Relaxed structures: R-3 Mo3Te4(01-12) on Fm-3m Cu(100)

1 cell of Mo3Te4(01-12) on 12 of Cu(100), with [01-1-1] along [010]; the film is strained by +4.2% and +0.4% in the plane and −2.5% along its normal. The learned potential PET-MAD placed the film on the substrate, for up to three pairs of terminations. DFT then relaxed up to 6 Å on each side of the interface, with the rest of the substrate held and the rest of the film rigid, and the same atoms of each slab alone.

The interface (84 Cu, 18 Mo and 24 Te atoms), relaxed in r2SCAN+rVV10:
126
Lattice="-5.0479 5.0479 0 -7.5718 -7.5718 0 0 0 40.32" pbc="T T F"
Cu -7.572 -5.049 6.611
Cu -10.096 -2.525 6.611
Cu -7.572 -2.525 6.611
Cu -5.048 -2.525 6.611
Cu -10.096 -0.001 6.611
Cu -7.572 -0.001 6.611
Cu -5.048 -0.001 6.611
Cu -2.524 -0.001 6.611
Cu -7.572 2.523 6.611
Cu -5.048 2.523 6.611
Cu -2.524 2.523 6.611
Cu -5.048 5.047 6.611
Cu -6.311 -6.311 8.329
Cu -8.834 -3.787 8.329
Cu -6.311 -3.787 8.329
Cu -3.787 -3.787 8.329
Cu -8.834 -1.263 8.329
Cu -6.31 -1.263 8.329
Cu -3.787 -1.263 8.329
Cu -1.263 -1.263 8.329
Cu -6.31 1.261 8.329
Cu -3.787 1.261 8.329
Cu -1.263 1.261 8.329
Cu -3.787 3.784 8.329
Cu -7.571 -7.571 10.107
Cu -10.095 -5.047 10.107
Cu -7.571 -5.047 10.107
Cu -5.047 -5.047 10.107
Cu -10.095 -2.523 10.107
Cu -7.571 -2.523 10.107
Cu -5.047 -2.523 10.107
Cu -2.523 -2.523 10.107
Cu -7.571 0.001 10.107
Cu -5.047 0.001 10.107
Cu -2.523 0.001 10.107
Cu -5.047 2.525 10.107
Cu -6.31 -6.31 11.861
Cu -8.834 -3.786 11.861
Cu -6.31 -3.786 11.861
Cu -3.786 -3.786 11.861
Cu -8.834 -1.262 11.861
Cu -6.31 -1.262 11.861
Cu -3.786 -1.262 11.861
Cu -1.262 -1.262 11.861
Cu -6.31 1.262 11.861
Cu -3.786 1.262 11.861
Cu -1.262 1.262 11.861
Cu -3.786 3.786 11.861
Cu -7.572 -5.07 13.63
Cu -5.032 -5.032 13.622
Cu -10.107 -2.527 13.648
Cu -7.553 -2.515 13.627
Cu -5.025 -2.515 13.63
Cu -2.53 -2.53 13.633
Cu -7.551 0.027 13.625
Cu -5.034 0.01 13.631
Cu -2.54 -0.016 13.638
Cu -5.061 2.499 13.629
Cu -2.549 2.503 13.629
Cu -0.025 -0.018 13.652
Cu -8.805 -3.823 15.347
Cu -6.339 -6.313 15.403
Cu -6.28 -3.806 15.393
Cu -8.818 -1.218 15.364
Cu -6.257 -1.227 15.378
Cu -1.335 1.245 15.423
Cu -6.364 3.73 15.417
Cu -3.82 3.734 15.414
Cu -3.762 -3.752 15.451
Cu -3.763 -1.246 15.476
Cu -3.799 1.225 15.481
Cu -6.303 1.275 15.463
Cu -9.983 -2.596 17.004
Cu -7.431 -2.41 17.036
Cu -0.2 -0.104 17.062
Cu -7.64 -5.028 17.195
Cu -5.025 -5.017 17.172
Cu -4.985 -2.536 17.179
Cu -5.126 -0.06 17.214
Cu -7.583 0.059 17.159
Cu -2.566 2.484 17.231
Cu -5.046 2.435 17.259
Cu -7.54 2.552 17.299
Cu -2.646 0.006 17.441
Te -11.44 -1.68 18.828
Te -8.394 -3.226 19.156
Mo -9.079 -5.914 19.599
Te -2.375 -0.935 20.041
Te -4.045 2.451 20.497
Mo -6.833 -4.914 20.658
Mo -7.567 -7.455 21.175
Mo -9.243 -4.061 21.593
Te -10.164 -1.342 22.193
Mo -2.339 1.002 22.155
Te -6.788 -2.829 22.285
Mo -7.574 -5.515 23.085
Te -8.119 1.562 23.397
Te -4.697 0.095 23.719
Te -0.599 -0.547 23.755
Te -9.904 -4.656 24.176
Mo -5.309 -2.487 24.601
Mo -2.914 -1.452 25.214
Te -6.123 -5.024 25.554
Te -7.679 -1.525 25.637
Mo -8.67 1.146 26.052
Mo -5.194 -0.453 26.423
Te -6.181 2.225 26.834
Te -2.69 0.672 26.917
Mo -5.894 -2.902 27.259
Mo -3.5 -1.864 27.871
Te -11.648 -2.493 28.068
Te -8.309 -3.936 28.465
Te -9.11 0.584 28.692
Te -5.748 -0.877 29.084
Mo -1.258 1.02 29.322
Mo -6.466 -5.486 29.89
Te -2.085 -1.507 30.351
Te -3.641 1.991 30.429
Mo -12.125 -2.874 30.758
Mo -8.669 -4.495 31.133
Te -9.625 -1.803 31.52
Te -6.167 -3.498 31.739
Mo -1.763 0.693 31.97
Mo -6.989 -5.978 32.558
Te -5.118 4.125 33.41
Te -9.17 -4.898 33.826

The strained slab of R-3 Mo3Te4(01-12) alone (18 Mo and 24 Te atoms), relaxed in r2SCAN+rVV10:
42
Lattice="-5.0479 5.0479 0 -7.5718 -7.5718 0 0 0 28.8" pbc="T T F"
Te -12.073 -2.176 6.844
Te -8.733 -3.803 7.133
Mo -1.739 1.277 8.076
Mo -6.962 -5.252 8.662
Te -2.457 -1.207 8.861
Te -4.075 2.263 9.058
Mo -5.047 4.917 9.533
Mo -9.218 -4.255 9.851
Te -10.104 -1.5 10.114
Te -6.676 -3.092 10.248
Mo -2.23 0.829 10.703
Mo -7.427 -5.639 11.286
Te -8.1 1.461 11.56
Te -4.693 -0.026 11.912
Te -5.44 4.423 12.195
Te -9.677 -4.637 12.498
Mo -5.286 -2.598 12.768
Mo -2.891 -1.564 13.38
Te -6.099 -5.136 13.72
Te -7.655 -1.637 13.803
Mo -8.646 1.034 14.219
Mo -5.17 -0.565 14.589
Te -6.157 2.113 15
Te -2.667 0.56 15.083
Mo -5.87 -3.014 15.425
Mo -3.476 -1.976 16.037
Te -11.624 -2.604 16.234
Te -8.285 -4.047 16.631
Te -9.087 0.472 16.858
Te -5.725 -0.988 17.25
Mo -1.234 0.909 17.488
Mo -6.442 -5.598 18.056
Te -2.061 -1.619 18.517
Te -3.617 1.879 18.595
Mo -12.101 -2.985 18.924
Mo -8.645 -4.607 19.299
Te -9.602 -1.915 19.686
Te -6.143 -3.61 19.905
Mo -1.739 0.581 20.137
Mo -6.965 -6.09 20.724
Te -5.094 4.013 21.576
Te -9.147 -5.01 21.992
